Relaxed surfaces of CoGe2 (Cmce)

Miller indices refer to the conventional cell with roughly a = 10.7 Å, b = 5.6 Å, c = 5.6 Å. A slab's termination, or an adsorbate's site, needn't be the most stable one. Unless it was free, the lattice is the bulk crystal's, which may come from another functional.

A (111) slab (24 Co and 48 Ge atoms), relaxed in PBEsol:
72
Lattice="6.0591 0 0 0.9063 14.9511 0 0 0 25.1526" pbc="T T F"
Ge 6.499 14.453 6.911
Ge 0.941 11.866 7.185
Ge 1.692 0.551 7.909
Ge 3.935 11.842 7.992
Ge 0.45 4.3 8.075
Ge 5.162 8.049 8.101
Ge 4.293 1.531 8.213
Ge 1.691 8.91 8.283
Co 4.566 14.127 8.39
Co 2.317 2.822 8.538
Co 0.979 6.639 8.546
Co 5.777 10.342 8.465
Co 1.997 11.139 9.212
Co 4.602 3.619 9.303
Ge 2.677 5.086 9.309
Co 3.261 7.425 9.312
Co 6.736 14.889 9.381
Ge 6.084 12.595 9.569
Ge 0.444 2.2 9.831
Ge 5.177 5.929 9.818
Ge 3.882 9.734 9.819
Ge 2.64 13.482 9.754
Ge 3.865 0.021 10.713
Ge 3.058 2.379 10.743
Ge 6.525 9.852 10.72
Ge 1.283 7.479 10.772
Ge 3.939 7.624 11.646
Ge 2.625 11.382 11.621
Ge 0.446 0.148 11.682
Ge 5.236 3.873 11.657
Ge 1.844 4.806 11.775
Ge 5.257 12.27 11.904
Co 5.839 6.182 12.143
Co 4.542 9.939 12.149
Co 3.284 13.677 12.097
Co 1.085 2.467 12.17
Co 3.33 3.215 13.003
Co 2.032 6.972 13.01
Co 0.728 10.687 12.983
Co 5.494 14.428 13.055
Ge 2.615 0.884 13.249
Ge 6.028 8.348 13.377
Ge 5.246 1.772 13.531
Ge 3.932 5.53 13.506
Ge 2.636 9.281 13.496
Ge 1.367 13.006 13.471
Ge 1.346 3.302 14.433
Ge 0.529 5.675 14.38
Ge 4.813 10.774 14.41
Ge 4.007 13.133 14.439
Ge 3.989 3.42 15.334
Ge 2.695 7.225 15.334
Ge 1.369 10.954 15.322
Ge 6.138 14.623 15.398
Ge 1.787 0.559 15.584
Co 4.611 5.728 15.841
Ge 5.194 8.068 15.843
Co 3.269 9.535 15.85
Co 2.042 13.216 15.772
Co 5.875 2.015 15.94
Co 0.833 6.515 16.606
Co 5.555 10.332 16.615
Co 2.094 2.812 16.688
Co 4.212 13.978 16.763
Ge 6.181 4.244 16.87
Ge 3.579 11.622 16.939
Ge 2.71 5.104 17.052
Ge 1.363 8.854 17.078
Ge 3.936 1.311 17.161
Ge 6.179 12.603 17.244
Ge 0.871 1.288 17.967
Ge 2.279 13.652 18.242

A (111) slab (12 Co and 24 Ge atoms), relaxed in PBEsol with the first 12 atoms held:
36
Lattice="6.0591 0 0 -2.5764 7.4755 0 0 0 24.2316" pbc="T T F"
Ge 3.941 3.431 10.721
Ge 2.643 7.181 10.734
Ge 1.786 0.603 10.978
Co -0.208 2.006 11.222
Co -1.496 5.744 11.222
Co 2.021 2.774 12.089
Co 0.733 6.512 12.089
Ge 0.027 4.177 12.333
Ge 3.931 1.349 12.59
Ge 2.652 5.075 12.576
Ge 0.497 1.483 13.51
Ge -1.261 6.585 13.511
Ge 0.456 0.129 7.157
Ge -0.873 3.883 7.187
Ge 1.74 4.77 7.337
Co 1.005 2.467 7.623
Co -0.233 6.138 7.623
Co 3.268 3.252 8.388
Co 2.027 6.917 8.387
Ge 2.673 0.911 8.458
Ge 5.186 1.76 8.875
Ge 3.925 5.536 8.915
Ge 1.301 3.295 9.83
Ge 0.497 5.661 9.832
Ge 1.391 6.756 14.433
Ge 2.651 2.99 14.459
Ge -0.786 3.877 14.679
Co 4.614 1.583 14.877
Co 3.291 5.315 15.003
Co 0.742 2.339 15.834
Co -0.484 6.138 15.789
Ge 0.124 0.021 15.969
Ge 1.358 4.627 16.248
Ge 2.713 0.975 16.34
Ge 4.337 4.612 17.049
Ge 4.874 2.037 17.338

A (201) slab (12 Co and 24 Ge atoms), relaxed in PBEsol:
36
Lattice="5.5876 0 0 -2.7938 7.7594 0 0 0 24.4188" pbc="T T F"
Ge -1.658 4.94 7.059
Ge 4.211 1.224 7.384
Ge 1.355 1.288 7.363
Co -0.054 3.255 7.386
Co 2.811 7.007 7.478
Ge 1.07 5.377 7.583
Ge -0.821 6.769 8.841
Ge 1.416 3.228 9.29
Ge 4.176 3.215 9.317
Co 2.826 5.222 9.286
Co 2.795 1.222 9.407
Ge 1.923 7.463 9.63
Ge 0.887 0.955 10.897
Co 0.006 7.191 11.135
Co 0.008 3.203 11.296
Ge -1.39 5.214 11.256
Ge 1.4 5.203 11.254
Ge 3.685 1.699 11.601
Ge 1.903 2.952 12.818
Co -0.008 1.448 13.123
Ge -1.404 7.196 13.163
Ge 1.394 7.207 13.165
Co 2.788 5.22 13.283
Ge -0.887 3.696 13.522
Ge 0.871 4.947 14.789
Co 2.793 3.429 15.012
Ge 1.411 1.436 15.102
Ge 4.171 1.422 15.129
Co -0.033 7.189 15.133
Ge -1.973 5.641 15.578
Ge 1.724 7.033 16.836
Co -0.017 5.403 16.941
Co 0.054 1.396 17.033
Ge 1.377 3.427 17.035
Ge 4.232 3.363 17.055
Ge -1.136 7.47 17.36

A (311) slab (16 Co and 32 Ge atoms), relaxed in PBEsol:
48
Lattice="7.9071 0 0 -1.9843 8.0047 0 0 0 23.6725" pbc="T T F"
Ge 5.94 6.948 6.907
Ge 2 2.405 7.275
Ge 5.937 2.37 7.295
Co 5.948 -0.001 7.587
Co 0.016 7.989 7.585
Ge 0.523 5.684 7.755
Ge 3.45 5.704 7.755
Co 3.979 3.435 8.248
Co 0.001 3.401 8.259
Ge 3.957 0.977 8.5
Ge 5.943 4.808 8.504
Ge 0.037 1.005 8.555
Ge 1.99 3.799 9.621
Ge 0.016 7.529 9.907
Ge 3.952 7.541 9.9
Co -0.001 5.13 10.113
Co 3.968 5.137 10.121
Ge 4.687 2.818 10.46
Ge 7.182 2.849 10.504
Co 0.014 0.534 10.911
Co 3.962 0.525 10.927
Ge 5.935 6.083 11.147
Ge 1.984 6.101 11.171
Ge 1.985 1.927 11.328
Ge 5.943 0.802 12.345
Ge 3.959 4.632 12.502
Ge 0.008 4.65 12.526
Co 3.966 2.204 12.746
Co 0.006 2.195 12.761
Ge -1.239 7.885 13.169
Ge 1.256 7.916 13.212
Co 1.974 5.597 13.551
Co 5.944 5.604 13.559
Ge 1.991 3.193 13.773
Ge 5.927 3.205 13.766
Ge 3.953 6.935 14.051
Ge -0.017 1.725 15.118
Ge 3.97 1.753 15.173
Ge 0 5.926 15.168
Co 1.964 7.299 15.424
Co 5.942 7.333 15.413
Ge 2.493 5.03 15.917
Ge 5.42 5.05 15.917
Co 1.979 2.73 16.086
Co 5.927 2.745 16.087
Ge 5.927 0.324 16.397
Ge 1.99 0.359 16.377
Ge 0.003 3.786 16.765
